Relaxed surfaces of Mn7AuN2 (P4/mmm)

Miller indices refer to the conventional cell with roughly a = 3.8 Å, c = 7.8 Å. A slab's termination, or an adsorbate's site, needn't be the most stable one. Unless it was free, the lattice is the bulk crystal's, which may come from another functional.

A (001) slab (2 Au, 14 Mn and 4 N atoms, net moment 35.7 μB), relaxed in r2SCAN with the first 10 atoms held:
20
Lattice="3.9962 0 0 0 3.9962 0 0 0 28.2594" pbc="T T F"
Mn 0 0 5.706
Au 1.998 1.998 6.002
N 0 0 7.903
Mn 1.998 0 7.889
Mn 0 1.998 7.889
Mn 0 0 9.886
Mn 1.998 1.998 9.886
N 0 0 11.877
Mn 1.998 0 11.871
Mn 0 1.998 11.871
Mn 0 0 13.881
Au 1.998 1.998 13.881
N 0 0 15.887
Mn 1.998 0 15.892
Mn 0 1.998 15.892
Mn 0 0 17.877
Mn 1.998 1.998 17.884
N 0 0 19.901
Mn 1.998 0 19.894
Mn 0 1.998 19.894

A (001) slab with H added as an adsorbate (8 Au, 1 H, 56 Mn and 16 N atoms, net moment 142.6 μB), relaxed in r2SCAN with the first 40 atoms held:
81
Lattice="7.9924 0 0 0 7.9924 0 0 0 28.2594" pbc="T T F"
Mn 0 0 5.706
Mn 3.996 0 5.706
Mn 0 3.996 5.706
Mn 3.996 3.996 5.706
Au 1.998 1.998 6.002
Au 5.994 1.998 6.002
Au 1.998 5.994 6.002
Au 5.994 5.994 6.002
N 0 0 7.903
Mn 1.998 0 7.889
N 3.996 0 7.903
Mn 5.994 0 7.889
Mn 0 1.998 7.889
Mn 3.996 1.998 7.889
N 0 3.996 7.903
Mn 1.998 3.996 7.889
N 3.996 3.996 7.903
Mn 5.994 3.996 7.889
Mn 0 5.994 7.889
Mn 3.996 5.994 7.889
Mn 0 0 9.886
Mn 3.996 0 9.886
Mn 1.998 1.998 9.886
Mn 5.994 1.998 9.886
Mn 0 3.996 9.886
Mn 3.996 3.996 9.886
Mn 1.998 5.994 9.886
Mn 5.994 5.994 9.886
N 0 0 11.877
Mn 1.998 0 11.871
N 3.996 0 11.877
Mn 5.994 0 11.871
Mn 0 1.998 11.871
Mn 3.996 1.998 11.871
N 0 3.996 11.877
Mn 1.998 3.996 11.871
N 3.996 3.996 11.877
Mn 5.994 3.996 11.871
Mn 0 5.994 11.871
Mn 3.996 5.994 11.871
Mn 0 0 13.88
Mn 3.997 0 13.88
Au 1.998 1.998 13.88
Au 5.995 1.998 13.881
Mn 0 3.997 13.88
Mn 3.997 3.997 13.88
Au 1.998 5.995 13.881
Au 5.995 5.995 13.884
N 0 0 15.886
Mn 1.999 0 15.888
N 3.997 0 15.886
Mn 5.995 0.001 15.893
Mn 0 1.999 15.888
Mn 3.998 1.999 15.888
N 0 3.997 15.886
Mn 1.999 3.998 15.888
N 3.997 3.997 15.886
Mn 5.995 3.997 15.893
Mn 0.001 5.995 15.893
Mn 3.997 5.995 15.893
Mn 0.005 0.005 17.876
Mn 3.992 0.005 17.876
Mn 1.999 1.999 17.856
Mn 5.995 1.999 17.888
Mn 0.005 3.992 17.876
Mn 3.992 3.992 17.876
Mn 1.999 5.995 17.888
Mn 5.995 5.995 17.883
Mn 5.995 0.006 19.878
Mn 3.999 1.999 19.881
Mn 7.991 1.999 19.882
Mn 1.999 3.999 19.881
N 4.003 4.003 19.9
Mn 5.995 3.992 19.879
N 7.987 4.003 19.9
Mn 0.006 5.995 19.878
Mn 3.992 5.995 19.879
Mn 1.999 7.991 19.882
N 4.003 7.987 19.9
N 7.987 7.987 19.899
H 1.999 1.999 20.427

A (001) slab with N added as an adsorbate (8 Au, 56 Mn and 17 N atoms, net moment 142.8 μB), relaxed in r2SCAN with the first 40 atoms held:
81
Lattice="7.9924 0 0 0 7.9924 0 0 0 28.2594" pbc="T T F"
Mn 0 0 5.706
Mn 3.996 0 5.706
Mn 0 3.996 5.706
Mn 3.996 3.996 5.706
Au 1.998 1.998 6.002
Au 5.994 1.998 6.002
Au 1.998 5.994 6.002
Au 5.994 5.994 6.002
N 0 0 7.903
Mn 1.998 0 7.889
N 3.996 0 7.903
Mn 5.994 0 7.889
Mn 0 1.998 7.889
Mn 3.996 1.998 7.889
N 0 3.996 7.903
Mn 1.998 3.996 7.889
N 3.996 3.996 7.903
Mn 5.994 3.996 7.889
Mn 0 5.994 7.889
Mn 3.996 5.994 7.889
Mn 0 0 9.886
Mn 3.996 0 9.886
Mn 1.998 1.998 9.886
Mn 5.994 1.998 9.886
Mn 0 3.996 9.886
Mn 3.996 3.996 9.886
Mn 1.998 5.994 9.886
Mn 5.994 5.994 9.886
N 0 0 11.877
Mn 1.998 0 11.871
N 3.996 0 11.877
Mn 5.994 0 11.871
Mn 0 1.998 11.871
Mn 3.996 1.998 11.871
N 0 3.996 11.877
Mn 1.998 3.996 11.871
N 3.996 3.996 11.877
Mn 5.994 3.996 11.871
Mn 0 5.994 11.871
Mn 3.996 5.994 11.871
Mn 0.004 0.004 13.88
Mn 3.992 0.004 13.88
Au 1.998 1.998 13.88
Au 5.994 1.998 13.88
Mn 0.004 3.992 13.88
Mn 3.992 3.992 13.88
Au 1.998 5.994 13.88
Au 5.994 5.994 13.88
N -0.001 -0.001 15.883
Mn 1.998 0.005 15.906
N 3.996 -0.001 15.883
Mn 5.994 0.003 15.879
Mn 0.005 1.998 15.906
Mn 3.99 1.998 15.906
N -0.001 3.996 15.883
Mn 1.998 3.99 15.906
N 3.996 3.996 15.883
Mn 5.994 3.992 15.879
Mn 0.003 5.994 15.879
Mn 3.992 5.994 15.879
Mn 1.997 1.997 17.938
Mn 5.994 1.997 17.886
Mn 4.017 4.017 17.864
Mn 7.97 4.017 17.864
Mn 1.997 5.994 17.886
Mn 5.993 5.993 17.871
Mn 4.017 7.97 17.864
Mn 7.97 7.97 17.864
N 1.997 1.997 19.886
Mn 4.023 1.997 19.892
Mn 7.964 1.997 19.892
Mn 1.997 4.023 19.892
N 4.013 4.013 19.878
Mn 5.993 3.998 19.877
N 7.973 4.013 19.878
Mn 3.998 5.993 19.877
Mn 7.989 5.993 19.878
Mn 1.997 7.964 19.892
N 4.013 7.973 19.878
Mn 5.993 7.989 19.878
N 7.974 7.974 19.878

A (001) slab (8 Au, 56 Mn and 16 N atoms, net moment 142.8 μB), relaxed in r2SCAN with the first 40 atoms held:
80
Lattice="7.9924 0 0 0 7.9924 0 0 0 28.2594" pbc="T T F"
Mn 0 0 5.706
Mn 3.996 0 5.706
Mn 0 3.996 5.706
Mn 3.996 3.996 5.706
Au 1.998 1.998 6.002
Au 5.994 1.998 6.002
Au 1.998 5.994 6.002
Au 5.994 5.994 6.002
N 0 0 7.903
Mn 1.998 0 7.889
N 3.996 0 7.903
Mn 5.994 0 7.889
Mn 0 1.998 7.889
Mn 3.996 1.998 7.889
N 0 3.996 7.903
Mn 1.998 3.996 7.889
N 3.996 3.996 7.903
Mn 5.994 3.996 7.889
Mn 0 5.994 7.889
Mn 3.996 5.994 7.889
Mn 0 0 9.886
Mn 3.996 0 9.886
Mn 1.998 1.998 9.886
Mn 5.994 1.998 9.886
Mn 0 3.996 9.886
Mn 3.996 3.996 9.886
Mn 1.998 5.994 9.886
Mn 5.994 5.994 9.886
N 0 0 11.877
Mn 1.998 0 11.871
N 3.996 0 11.877
Mn 5.994 0 11.871
Mn 0 1.998 11.871
Mn 3.996 1.998 11.871
N 0 3.996 11.877
Mn 1.998 3.996 11.871
N 3.996 3.996 11.877
Mn 5.994 3.996 11.871
Mn 0 5.994 11.871
Mn 3.996 5.994 11.871
Mn 0 0 13.881
Mn 3.996 0 13.881
Au 1.998 1.998 13.882
Au 5.994 1.998 13.882
Mn 0 3.996 13.881
Mn 3.996 3.996 13.881
Au 1.998 5.994 13.882
Au 5.994 5.994 13.882
N 0 0 15.887
Mn 1.998 0 15.894
N 3.996 0 15.887
Mn 5.994 0 15.893
Mn 0 1.998 15.894
Mn 3.995 1.998 15.894
N 0 3.996 15.887
Mn 1.998 3.995 15.894
N 3.996 3.996 15.887
Mn 5.994 3.995 15.893
Mn 0 5.994 15.893
Mn 3.995 5.994 15.893
Mn -0.001 -0.001 17.877
Mn 3.995 0 17.877
Mn 1.997 1.997 17.885
Mn 5.994 1.997 17.883
Mn 0 3.995 17.877
Mn 3.995 3.995 17.877
Mn 1.997 5.994 17.883
Mn 5.993 5.993 17.882
Mn 1.997 -0.001 19.894
Mn 5.993 0 19.891
Mn -0.001 1.997 19.894
Mn 3.995 1.997 19.895
Mn 1.997 3.995 19.895
N 3.995 3.995 19.899
Mn 5.993 3.994 19.891
N 7.991 3.995 19.9
Mn 0 5.993 19.891
Mn 3.994 5.993 19.891
N 3.995 7.991 19.9
N 7.991 7.991 19.9
